Relaxed structures: Pnma Sb2S3(101) on Pnma Sb2Se3(101)

1 cell of Sb2S3(101) on 1 of Sb2Se3(101), with [010] along [010]; the film is strained by +4.3% and +4.0% in the plane and −2.5% along its normal. The learned potential PET-MAD placed the film on the substrate, for up to three pairs of terminations. DFT then relaxed up to 6 Å on each side of the interface, with the rest of the substrate held and the rest of the film rigid, and the same atoms of each slab alone.

The interface (36 S, 48 Sb and 36 Se atoms), relaxed in r2SCAN+rVV10:
120
Lattice="3.9915 0 0 0 16.7098 0 0 0 64" pbc="T T F"
Se 2.996 14.915 7.402
Se 0.998 11.791 8.659
Se 0.988 8.284 9.098
Sb 1.002 14.415 9.059
Sb 2.983 6.592 9.559
Se 0.995 4.117 10.522
Sb 2.994 11.035 10.486
Sb 2.987 1.997 11.137
Se 2.996 13.41 11.496
Se 0.995 0.184 11.861
Se 2.987 6.963 12.155
Se 1.001 10.396 12.671
Sb 0.987 5.099 12.901
Se 2.994 2.97 13.532
Sb 0.998 12.845 13.548
Sb 0.998 0.626 14.512
Se 2.994 15.548 14.675
Sb 2.994 9.497 15.013
Se 2.994 12.143 15.39
Se 2.994 6.311 15.584
Se 0.998 9.389 16.805
Se 0.998 3.556 17
Sb 0.998 6.202 17.377
Se 0.998 0.151 17.715
Sb 2.994 15.073 17.878
Sb 2.994 2.855 18.842
Se 0.998 12.729 18.858
Sb 2.994 10.597 19.473
Se 2.994 5.293 19.749
Se 0.998 8.777 20.23
Se 2.994 15.53 20.511
Se 0.998 2.304 20.992
Sb 0.998 13.71 21.268
Sb 0.998 4.742 21.899
Se 2.994 11.578 21.883
Sb 0.998 9.234 22.863
Se 2.994 7.446 23.026
Sb 2.994 1.395 23.364
Se 2.994 4.041 23.741
Se 2.994 14.918 23.936
Se 0.998 1.286 25.157
Se 0.998 12.164 25.351
Sb 0.998 14.809 25.728
Se 0.998 8.759 26.066
Sb 2.994 6.971 26.229
Se 0.998 4.667 27.246
Sb 2.994 11.462 27.193
Sb 2.994 2.53 27.842
Se 2.994 13.901 28.097
Se 0.998 0.711 28.6
Se 2.992 7.451 28.864
Se 0.998 10.928 29.323
Sb 0.993 5.649 29.653
Se 2.994 3.498 30.249
Sb 0.996 13.358 30.242
Sb 0.997 1.161 31.223
Se 2.994 16.084 31.346
Sb 2.995 9.981 31.619
Se 2.994 12.602 32.067
S 2.997 6.777 32.327
Se 0.999 9.832 33.398
S 1.006 4.159 33.669
Sb 0.999 6.692 33.946
S 1 0.616 34.379
Sb 2.998 15.697 34.522
Sb 3.019 3.455 35.347
S 1 13.39 35.458
Sb 3.014 11.389 35.934
S 3.003 5.752 36.233
S 1.006 9.7 36.666
S 2.995 15.987 37.016
S 1 3.063 37.369
Sb 0.986 14.291 37.749
S 3 12.293 38.215
Sb 0.981 5.349 38.255
S 3 8.307 39.219
Sb 1.004 9.92 39.158
Sb 3.002 2.084 39.587
S 2.997 4.603 39.938
S 2.995 15.575 40.283
S 1.003 1.925 41.177
S 1.006 12.886 41.512
Sb 0.999 15.4 41.876
S 0.998 9.181 42.248
Sb 2.999 7.567 42.309
Sb 3.004 12.12 43.167
S 1.001 5.214 43.261
Sb 3.001 3.199 43.725
S 2.995 14.385 44.115
S 1.008 1.51 44.47
S 2.998 7.786 44.808
S 1.003 11.632 45.148
Sb 1.002 6.096 45.552
S 2.998 4.078 46.016
Sb 0.993 13.896 46.1
S 3 0.117 47.028
Sb 1.004 1.729 46.967
Sb 3.002 10.603 47.395
S 2.997 13.123 47.746
S 2.995 7.384 48.091
S 1.003 10.444 48.985
S 1.006 4.696 49.321
Sb 0.999 7.209 49.684
S 0.998 0.991 50.056
Sb 2.999 16.087 50.117
Sb 2.999 3.933 50.959
S 1.002 13.727 51.085
Sb 2.983 11.746 51.546
S 2.999 6.218 51.847
S 1.004 10.032 52.276
S 2.997 16.279 52.648
S 1.007 3.489 52.868
Sb 0.993 14.618 53.356
S 2.997 12.626 53.824
Sb 0.997 5.715 53.888
Sb 1.004 10.157 54.731
S 3.002 8.591 54.933
Sb 3.003 2.416 55.112
S 2.999 4.901 55.493
S 1.006 2.022 56.614

The strained slab of Pnma Sb2S3(101) alone (36 S and 24 Sb atoms), relaxed in r2SCAN+rVV10:
60
Lattice="3.9915 0 0 0 16.7098 0 0 0 38.4" pbc="T T F"
S 2.998 7.295 7.16
S 1.005 4.446 8.329
Sb 1.002 6.934 8.678
S 1.003 0.764 8.93
Sb 2.998 15.9 9.12
Sb 3.006 3.639 9.942
S 1 13.439 10.045
Sb 3.002 11.447 10.513
S 2.999 5.87 10.958
S 1.005 9.769 11.219
S 2.994 16.039 11.58
S 1.002 3.141 11.969
Sb 0.98 14.332 12.324
S 2.999 12.348 12.778
Sb 0.993 5.423 12.874
Sb 1.005 9.965 13.743
S 3.001 8.353 13.804
Sb 3.002 2.129 14.171
S 2.998 4.649 14.523
S 2.995 15.62 14.868
S 1.003 1.97 15.762
S 1.007 12.932 16.097
Sb 1 15.445 16.46
S 0.999 9.227 16.833
Sb 3 7.613 16.894
S 1.002 5.259 17.846
Sb 3.004 12.166 17.752
Sb 3.002 3.245 18.31
S 2.996 14.431 18.7
S 1.008 1.556 19.055
S 2.998 7.831 19.393
S 1.004 11.677 19.733
Sb 1.002 6.142 20.137
S 2.998 4.124 20.601
Sb 0.994 13.941 20.685
S 3.001 0.162 21.613
Sb 1.005 1.775 21.552
Sb 3.002 10.648 21.98
S 2.998 13.168 22.331
S 2.995 7.43 22.676
S 1.003 10.49 23.57
S 1.007 4.741 23.905
Sb 1 7.255 24.269
S 0.999 1.036 24.641
Sb 3 16.132 24.702
Sb 3 3.978 25.544
S 1.002 13.773 25.67
Sb 2.984 11.792 26.131
S 2.999 6.264 26.432
S 1.004 10.078 26.86
S 2.997 16.325 27.233
S 1.007 3.535 27.453
Sb 0.994 14.663 27.941
S 2.998 12.672 28.409
Sb 0.998 5.761 28.473
Sb 1.005 10.202 29.316
S 3.002 8.637 29.518
Sb 3.003 2.461 29.697
S 3 4.946 30.078
S 1.007 2.068 31.199
